Relaxed structures: Fm-3m Pt(100) on P63/mmc NiSb(10-10)

10 cells of Pt(100) on 4 of NiSb(10-10), with [001] along [1-210]; the film is strained by +3.7% and −0.5% in the plane and −2.3% along its normal. The learned potential PET-MAD placed the film on the substrate, for up to three pairs of terminations. DFT then relaxed up to 6 Å on each side of the interface, with the rest of the substrate held and the rest of the film rigid, and the same atoms of each slab alone.

The interface (Ni32Pt60Sb32), relaxed in r2SCAN+rVV10:
124
Lattice="3.9148 0 0 0 20.406 0 0 0 38.4" pbc="T T F"
Sb 0.001 1.274 7.439
Sb 0.001 6.376 7.439
Sb 0.001 11.477 7.439
Sb 0.001 16.579 7.439
Ni 1.956 0.03 8.6
Ni 1.958 2.518 8.598
Ni 1.956 5.131 8.6
Ni 1.958 7.62 8.598
Ni 1.956 10.233 8.6
Ni 1.958 12.722 8.598
Ni 1.956 15.334 8.6
Ni 1.958 17.823 8.598
Sb 3.914 3.825 9.523
Sb 3.914 8.927 9.523
Sb 3.914 14.028 9.523
Sb 3.914 19.13 9.523
Sb 1.957 1.275 10.799
Sb 1.957 6.377 10.799
Sb 1.957 11.478 10.799
Sb 1.957 16.58 10.799
Ni 0.001 2.559 11.873
Ni 3.914 5.094 11.872
Ni 0.001 7.66 11.873
Ni 3.914 10.195 11.872
Ni 0.001 12.762 11.873
Ni 3.914 15.297 11.872
Ni 0.001 17.863 11.873
Ni 3.914 20.398 11.872
Sb 1.957 3.826 12.993
Sb 1.957 8.928 12.993
Sb 1.957 14.029 12.993
Sb 1.957 19.131 12.993
Sb 0 1.275 14.123
Sb 0 6.377 14.123
Sb 0 11.478 14.123
Sb 0 16.58 14.123
Ni 1.945 2.559 15.222
Ni 1.945 5.093 15.222
Ni 1.957 7.665 15.249
Ni 1.957 20.393 15.249
Ni 1.954 10.196 15.27
Ni 1.979 12.748 15.255
Ni 1.979 15.311 15.255
Ni 1.954 17.862 15.27
Sb 0.028 14.029 16.338
Sb 3.894 3.826 16.351
Sb 3.912 8.952 16.433
Sb 3.912 19.106 16.433
Sb 1.905 1.322 17.462
Sb 1.905 6.331 17.462
Sb 2.016 11.363 17.559
Sb 2.016 16.696 17.559
Ni 3.859 0.065 18.535
Ni 3.86 7.588 18.535
Ni 0.088 12.703 18.506
Ni 0.088 15.355 18.506
Ni 3.85 2.57 18.576
Ni 3.85 5.083 18.576
Ni 0.044 10.196 18.828
Ni 0.044 17.862 18.829
Sb 2.108 14.029 19.379
Sb 1.864 3.827 19.674
Sb 1.891 19.535 19.75
Sb 1.891 8.524 19.75
Pt 3.49 12.179 21.062
Pt 3.49 15.883 21.06
Pt 1.512 10.431 21.312
Pt 1.512 17.629 21.313
Pt 1.794 1.805 21.408
Pt 1.794 5.848 21.409
Pt 3.768 7.763 21.362
Pt 3.768 20.297 21.362
Pt 3.768 3.827 21.47
Pt 1.509 14.031 21.744
Pt 3.56 10.007 23.225
Pt 3.561 18.053 23.226
Pt 1.728 7.948 23.302
Pt 1.728 20.112 23.302
Pt 3.7 1.777 23.406
Pt 1.749 3.827 23.435
Pt 3.7 5.876 23.406
Pt 1.621 11.989 23.448
Pt 1.622 16.071 23.449
Pt 3.542 14.03 23.505
Pt 1.661 9.917 25.245
Pt 1.662 18.143 25.246
Pt 1.706 1.75 25.295
Pt 3.669 3.827 25.331
Pt 1.706 5.904 25.295
Pt 3.65 7.942 25.26
Pt 3.607 11.937 25.327
Pt 3.607 16.122 25.327
Pt 3.65 20.118 25.26
Pt 1.634 14.03 25.357
Pt 3.634 1.786 27.195
Pt 1.676 3.826 27.195
Pt 3.634 5.867 27.195
Pt 1.676 7.908 27.195
Pt 3.634 9.948 27.195
Pt 1.676 11.989 27.195
Pt 3.634 14.03 27.195
Pt 1.676 16.07 27.195
Pt 3.634 18.111 27.195
Pt 1.676 20.151 27.195
Pt 1.679 1.784 29.109
Pt 3.636 3.825 29.109
Pt 1.679 5.865 29.109
Pt 3.636 7.906 29.109
Pt 1.679 9.947 29.109
Pt 3.636 11.987 29.109
Pt 1.679 14.028 29.109
Pt 3.636 16.069 29.109
Pt 1.679 18.109 29.109
Pt 3.636 20.15 29.109
Pt 3.637 1.785 30.976
Pt 1.68 3.825 30.976
Pt 3.637 5.866 30.976
Pt 1.68 7.906 30.976
Pt 3.637 9.947 30.976
Pt 1.68 11.988 30.976
Pt 3.637 14.028 30.976
Pt 1.68 16.069 30.976
Pt 3.637 18.109 30.976
Pt 1.68 20.15 30.976

The strained slab of Fm-3m Pt(100) alone (Pt60), relaxed in r2SCAN+rVV10:
60
Lattice="3.9148 0 0 0 20.406 0 0 0 23.04" pbc="T T F"
Pt 1.676 1.788 6.817
Pt 3.634 3.828 6.817
Pt 1.676 5.869 6.817
Pt 3.633 7.91 6.817
Pt 1.675 9.95 6.817
Pt 3.633 11.991 6.817
Pt 1.677 14.031 6.817
Pt 3.634 16.072 6.817
Pt 1.675 18.112 6.817
Pt 3.633 20.153 6.817
Pt 3.633 1.787 8.674
Pt 1.676 3.827 8.674
Pt 3.633 5.868 8.674
Pt 1.675 7.909 8.674
Pt 3.633 9.949 8.674
Pt 1.676 11.99 8.674
Pt 3.634 14.03 8.674
Pt 1.676 16.071 8.674
Pt 3.633 18.112 8.674
Pt 1.676 20.152 8.673
Pt 1.675 1.786 10.571
Pt 3.633 3.826 10.571
Pt 1.675 5.867 10.571
Pt 3.632 7.907 10.571
Pt 1.675 9.948 10.571
Pt 3.633 11.988 10.571
Pt 1.676 14.029 10.571
Pt 3.633 16.07 10.571
Pt 1.675 18.111 10.571
Pt 3.632 20.151 10.571
Pt 3.632 1.785 12.477
Pt 1.675 3.825 12.477
Pt 3.632 5.866 12.477
Pt 1.675 7.907 12.477
Pt 3.632 9.947 12.477
Pt 1.675 11.988 12.477
Pt 3.632 14.028 12.477
Pt 1.675 16.069 12.477
Pt 3.632 18.11 12.477
Pt 1.675 20.15 12.477
Pt 1.677 1.783 14.392
Pt 3.635 3.824 14.392
Pt 1.677 5.864 14.392
Pt 3.635 7.905 14.392
Pt 1.677 9.946 14.392
Pt 3.635 11.986 14.392
Pt 1.677 14.027 14.392
Pt 3.635 16.067 14.392
Pt 1.677 18.108 14.392
Pt 3.635 20.149 14.392
Pt 3.636 1.784 16.258
Pt 1.678 3.824 16.258
Pt 3.636 5.865 16.258
Pt 1.678 7.905 16.258
Pt 3.636 9.946 16.258
Pt 1.678 11.987 16.258
Pt 3.636 14.027 16.258
Pt 1.678 16.068 16.258
Pt 3.636 18.108 16.258
Pt 1.678 20.149 16.258
